Relaxed structures: Cd3PClI2

In Cd3PClI2, every Cl atom was replaced by F or Br. Each began in the structure of Cd3PClI2, and the atoms and the lattice relaxed within its symmetry.

Cd3PClI2 (Pm), relaxed in PBEsol (our DFT code):
{"group": "Pm", "cell": {"a": 7.043, "b": 4.361, "c": 7.718, "beta": 93.96}, "sites": [["Cd", "1a", 0.0118, 0, 0.9982], ["Cd", "1a", 0.5293, 0, 0.7424], ["Cd", "1b", 0.9739, 0.5, 0.5874], ["Cl", "1b", 0.3572, 0.5, 0.6093], ["I", "1a", 0.4028, 0, 0.0769], ["I", "1b", 0.886, 0.5, 0.2091], ["P", "1a", 0.8722, 0, 0.6966]]}

Cd3PClI2 (Pm), relaxed in AM05 (VASP):
{"group": "Pm", "cell": {"a": 7.133, "b": 4.392, "c": 7.839, "beta": 94.02}, "sites": [["Cd", "1a", 0.0105, 0, 0.9972], ["Cd", "1a", 0.53, 0, 0.7411], ["Cd", "1b", 0.9712, 0.5, 0.5906], ["Cl", "1b", 0.3554, 0.5, 0.6116], ["I", "1a", 0.3997, 0, 0.0691], ["I", "1b", 0.8957, 0.5, 0.2115], ["P", "1a", 0.8708, 0, 0.6989]]}

Cd3PClI2 (Pm), relaxed in r2SCAN (our DFT code):
{"group": "Pm", "cell": {"a": 7.125, "b": 4.41, "c": 7.808, "beta": 93.5}, "sites": [["Cd", "1a", 0.0092, 0, 0.9977], ["Cd", "1a", 0.5303, 0, 0.7399], ["Cd", "1b", 0.9743, 0.5, 0.5903], ["Cl", "1b", 0.3587, 0.5, 0.6091], ["I", "1a", 0.3994, 0, 0.0736], ["I", "1b", 0.8883, 0.5, 0.2115], ["P", "1a", 0.8731, 0, 0.6979]]}

Cd3PClI2 (Pm), relaxed in MS-PBEl (VASP):
{"group": "Pm", "cell": {"a": 7.256, "b": 4.459, "c": 7.958, "beta": 93.64}, "sites": [["Cd", "1a", 0.0093, 0, 0.9961], ["Cd", "1a", 0.5315, 0, 0.7409], ["Cd", "1b", 0.9692, 0.5, 0.5933], ["Cl", "1b", 0.3564, 0.5, 0.6118], ["I", "1a", 0.3956, 0, 0.065], ["I", "1b", 0.9006, 0.5, 0.2126], ["P", "1a", 0.8707, 0, 0.7003]]}

Cd3PClI2 (Pm), relaxed in HSE06 (our DFT code):
{"group": "Pm", "cell": {"a": 7.17, "b": 4.415, "c": 7.888, "beta": 93.82}, "sites": [["Cd", "1a", 0.0103, 0, 0.998], ["Cd", "1a", 0.53, 0, 0.7393], ["Cd", "1b", 0.9707, 0.5, 0.5906], ["Cl", "1b", 0.3566, 0.5, 0.6119], ["I", "1a", 0.3993, 0, 0.0682], ["I", "1b", 0.8948, 0.5, 0.2117], ["P", "1a", 0.8717, 0, 0.7003]]}

Cd3PClI2 (Pm), relaxed in optB88-vdW (CP2K):
{"group": "Pm", "cell": {"a": 7.131, "b": 4.451, "c": 7.63, "beta": 93.5}, "sites": [["Cd", "1a", 0.5419, 0, 0.2652], ["Cd", "1a", 0.9914, 0, 0.9938], ["Cd", "1b", 0.0057, 0.5, 0.4209], ["Cl", "1b", 0.3894, 0.5, 0.4082], ["I", "1a", 0.3755, 0, 0.9123], ["I", "1b", 0.8343, 0.5, 0.7758], ["P", "1a", 0.8951, 0, 0.3037]]}

Cd3PFI2 (Pm), relaxed in AM05 (VASP):
{"group": "Pm", "cell": {"a": 6.757, "b": 4.284, "c": 8.014, "beta": 100.09}, "sites": [["Cd", "1a", 0.0014, 0, 0.9935], ["Cd", "1a", 0.4953, 0, 0.72], ["Cd", "1b", 0.9868, 0.5, 0.6008], ["F", "1b", 0.3341, 0.5, 0.6471], ["I", "1a", 0.4234, 0, 0.0506], ["I", "1b", 0.9386, 0.5, 0.2205], ["P", "1a", 0.8537, 0, 0.6875]]}

Cd3PFI2 (Pm), relaxed in r2SCAN (our DFT code) (doubtful: this method may have relaxed the cell to another structure than the given one):
{"group": "Pm", "cell": {"a": 6.697, "b": 4.289, "c": 7.984, "beta": 108.32}, "sites": [["Cd", "1a", 0.023, 0, 0.9849], ["Cd", "1a", 0.4658, 0, 0.7191], ["Cd", "1b", 0.939, 0.5, 0.5801], ["F", "1b", 0.3046, 0.5, 0.6667], ["I", "1a", 0.4667, 0, 0.0704], ["I", "1b", 0.0206, 0.5, 0.2327], ["P", "1a", 0.8136, 0, 0.6661]]}

Cd3PFI2 (Pm), relaxed in MS-PBEl (VASP):
{"group": "Pm", "cell": {"a": 6.862, "b": 4.343, "c": 8.133, "beta": 99.78}, "sites": [["Cd", "1a", 0.4963, 0, 0.7188], ["Cd", "1a", 0.9988, 0, 0.9934], ["Cd", "1b", 0.988, 0.5, 0.6043], ["F", "1b", 0.3334, 0.5, 0.6464], ["I", "1a", 0.4189, 0, 0.0459], ["I", "1b", 0.9438, 0.5, 0.2221], ["P", "1a", 0.8541, 0, 0.6891]]}

Cd3PFI2 (Pm), relaxed in HSE06 (our DFT code):
{"group": "Pm", "cell": {"a": 6.776, "b": 4.295, "c": 8.106, "beta": 100.3}, "sites": [["Cd", "1a", 0.0011, 0, 0.9948], ["Cd", "1a", 0.4916, 0, 0.7162], ["Cd", "1b", 0.9858, 0.5, 0.6017], ["F", "1b", 0.3321, 0.5, 0.647], ["I", "1a", 0.4248, 0, 0.0471], ["I", "1b", 0.9449, 0.5, 0.223], ["P", "1a", 0.8529, 0, 0.6902]]}

Cd3PFI2 (Pm), relaxed in optB88-vdW (CP2K):
{"group": "Pm", "cell": {"a": 6.807, "b": 4.338, "c": 8.033, "beta": 97.13}, "sites": [["Cd", "1a", 0.4988, 0, 0.7107], ["Cd", "1a", 0.991, 0, 0.9986], ["Cd", "1b", 0.0069, 0.5, 0.6039], ["F", "1b", 0.3506, 0.5, 0.6395], ["I", "1a", 0.4142, 0, 0.051], ["I", "1b", 0.9059, 0.5, 0.2254], ["P", "1a", 0.8659, 0, 0.6909]]}

Cd3PBrI2 (Pm), relaxed in PBEsol (our DFT code):
{"group": "Pm", "cell": {"a": 7.133, "b": 4.386, "c": 7.668, "beta": 91.78}, "sites": [["Br", "1b", 0.3681, 0.5, 0.5856], ["Cd", "1a", 0.0096, 0, 0.0032], ["Cd", "1a", 0.5368, 0, 0.7464], ["Cd", "1b", 0.9736, 0.5, 0.5887], ["I", "1a", 0.3932, 0, 0.0808], ["I", "1b", 0.874, 0.5, 0.2127], ["P", "1a", 0.878, 0, 0.7026]]}

Cd3PBrI2 (Pm), relaxed in AM05 (VASP):
{"group": "Pm", "cell": {"a": 7.241, "b": 4.419, "c": 7.812, "beta": 92.24}, "sites": [["Br", "1b", 0.3635, 0.5, 0.5915], ["Cd", "1a", 0.0095, 0, 0.0008], ["Cd", "1a", 0.537, 0, 0.7453], ["Cd", "1b", 0.9691, 0.5, 0.5924], ["I", "1a", 0.3913, 0, 0.0716], ["I", "1b", 0.8881, 0.5, 0.2139], ["P", "1a", 0.8748, 0, 0.7045]]}

Cd3PBrI2 (Pm), relaxed in MS-PBEl (VASP):
{"group": "Pm", "cell": {"a": 7.367, "b": 4.486, "c": 7.939, "beta": 91.99}, "sites": [["Br", "1b", 0.364, 0.5, 0.5942], ["Cd", "1a", 0.0087, 0, 0.9986], ["Cd", "1a", 0.5386, 0, 0.7461], ["Cd", "1b", 0.9666, 0.5, 0.5944], ["I", "1a", 0.3877, 0, 0.0677], ["I", "1b", 0.8935, 0.5, 0.2141], ["P", "1a", 0.8742, 0, 0.705]]}

Cd3PBrI2 (Pm), relaxed in HSE06 (our DFT code):
{"group": "Pm", "cell": {"a": 7.277, "b": 4.442, "c": 7.852, "beta": 91.99}, "sites": [["Br", "1b", 0.3653, 0.5, 0.5914], ["Cd", "1a", 0.0091, 0, 0.0016], ["Cd", "1a", 0.5375, 0, 0.7442], ["Cd", "1b", 0.9689, 0.5, 0.5921], ["I", "1a", 0.3907, 0, 0.0713], ["I", "1b", 0.8859, 0.5, 0.2139], ["P", "1a", 0.8759, 0, 0.7055]]}

Cd3PBrI2 (Pm), relaxed in optB88-vdW (CP2K):
{"group": "Pm", "cell": {"a": 7.247, "b": 4.472, "c": 7.661, "beta": 92.22}, "sites": [["Br", "1b", 0.3867, 0.5, 0.425], ["Cd", "1a", 0.0012, 0, 0.9936], ["Cd", "1a", 0.5435, 0, 0.2553], ["Cd", "1b", 0.9903, 0.5, 0.4181], ["I", "1a", 0.3793, 0, 0.908], ["I", "1b", 0.8426, 0.5, 0.7814], ["P", "1a", 0.8897, 0, 0.2987]]}

Cd3PBrI2 (Pm), held on the lattice of Cd3PClI2, relaxed in PBEsol (our DFT code):
{"group": "Pm", "cell": {"a": 7.042, "b": 4.361, "c": 7.719, "beta": 93.83}, "sites": [["Br", "1b", 0.3632, 0.5, 0.5834], ["Cd", "1a", 0.0135, 0, 0.0033], ["Cd", "1a", 0.5322, 0, 0.7495], ["Cd", "1b", 0.9667, 0.5, 0.588], ["I", "1a", 0.4033, 0, 0.0829], ["I", "1b", 0.8801, 0.5, 0.2103], ["P", "1a", 0.8743, 0, 0.7027]]}

Cd3PBrI2 (Pm), held on the lattice of Cd3PClI2, relaxed in AM05 (VASP):
{"group": "Pm", "cell": {"a": 7.134, "b": 4.392, "c": 7.838, "beta": 94.12}, "sites": [["Br", "1b", 0.3596, 0.5, 0.5883], ["Cd", "1a", 0.0129, 0, 0.0016], ["Cd", "1a", 0.533, 0, 0.748], ["Cd", "1b", 0.9635, 0.5, 0.5911], ["I", "1a", 0.4012, 0, 0.0749], ["I", "1b", 0.8907, 0.5, 0.2118], ["P", "1a", 0.8724, 0, 0.7042]]}

Cd3PBrI2 (Pm), held on the lattice of Cd3PClI2, relaxed in r2SCAN (our DFT code):
{"group": "Pm", "cell": {"a": 7.127, "b": 4.409, "c": 7.807, "beta": 93.83}, "sites": [["Br", "1b", 0.3628, 0.5, 0.5844], ["Cd", "1a", 0.0123, 0, 0.0024], ["Cd", "1a", 0.5333, 0, 0.7477], ["Cd", "1b", 0.9652, 0.5, 0.5907], ["I", "1a", 0.4014, 0, 0.0798], ["I", "1b", 0.8841, 0.5, 0.2116], ["P", "1a", 0.8741, 0, 0.7033]]}

Cd3PBrI2 (Pm), held on the lattice of Cd3PClI2, relaxed in MS-PBEl (VASP):
{"group": "Pm", "cell": {"a": 7.257, "b": 4.459, "c": 7.958, "beta": 93.64}, "sites": [["Br", "1b", 0.3604, 0.5, 0.5907], ["Cd", "1a", 0.0115, 0, 0.9998], ["Cd", "1a", 0.5348, 0, 0.7479], ["Cd", "1b", 0.9618, 0.5, 0.5933], ["I", "1a", 0.3967, 0, 0.0706], ["I", "1b", 0.8957, 0.5, 0.2128], ["P", "1a", 0.8724, 0, 0.7049]]}

Cd3PBrI2 (Pm), held on the lattice of Cd3PClI2, relaxed in HSE06 (our DFT code):
{"group": "Pm", "cell": {"a": 7.172, "b": 4.415, "c": 7.888, "beta": 94.13}, "sites": [["Br", "1b", 0.3603, 0.5, 0.5883], ["Cd", "1a", 0.013, 0, 0.0024], ["Cd", "1a", 0.533, 0, 0.7467], ["Cd", "1b", 0.9624, 0.5, 0.5913], ["I", "1a", 0.4013, 0, 0.074], ["I", "1b", 0.8905, 0.5, 0.2119], ["P", "1a", 0.8729, 0, 0.7053]]}

Cd3PBrI2 (Pm), held on the lattice of Cd3PClI2, relaxed in optB88-vdW (CP2K):
{"group": "Pm", "cell": {"a": 7.13, "b": 4.451, "c": 7.637, "beta": 93.36}, "sites": [["Br", "1b", 0.392, 0.5, 0.4261], ["Cd", "1a", 0.5425, 0, 0.2529], ["Cd", "1a", 0.9991, 0, 0.9946], ["Cd", "1b", 0.9923, 0.5, 0.4236], ["I", "1a", 0.3778, 0, 0.9017], ["I", "1b", 0.8362, 0.5, 0.7807], ["P", "1a", 0.8935, 0, 0.3004]]}
